Relaxed structures: WRu4Al3

In WRu4Al3, one Al atom in 12 (site 1 of 2) was replaced by Ga or Cd. All runs used one cell of 32 atoms, in which the atoms and the lattice relaxed.

Ga substituting for Al (site 1 of 2) in WRu4Al3 (I4/mmm), 1 in 12, relaxed in r2SCAN:
{"group": "I4/mmm", "cell": {"a": 6.026, "c": 24.101}, "sites": [["Al", "2b", 0, 0, 0.5], ["Al", "4d", 0, 0.5, 0.25], ["Al", "4e", 0, 0, 0.1243], ["Al", "4e", 0, 0, 0.3763], ["Al", "8g", 0, 0.5, 0.1263], ["Ga", "2a", 0, 0, 0], ["Ru", "16m", 0.2498, 0.2498, 0.437], ["Ru", "16m", 0.2499, 0.2499, 0.3128], ["W", "4c", 0, 0.5, 0], ["W", "4e", 0, 0, 0.2499]]}

Cd substituting for Al (site 1 of 2) in WRu4Al3 (I4/mmm), 1 in 12, relaxed in r2SCAN:
{"group": "I4/mmm", "cell": {"a": 6.051, "c": 24.154}, "sites": [["Al", "2b", 0, 0, 0.5], ["Al", "4d", 0, 0.5, 0.25], ["Al", "4e", 0, 0, 0.1244], ["Al", "4e", 0, 0, 0.375], ["Al", "8g", 0, 0.5, 0.1269], ["Cd", "2a", 0, 0, 0], ["Ru", "16m", 0.2455, 0.2455, 0.4354], ["Ru", "16m", 0.25, 0.25, 0.3124], ["W", "4c", 0, 0.5, 0], ["W", "4e", 0, 0, 0.2498]]}
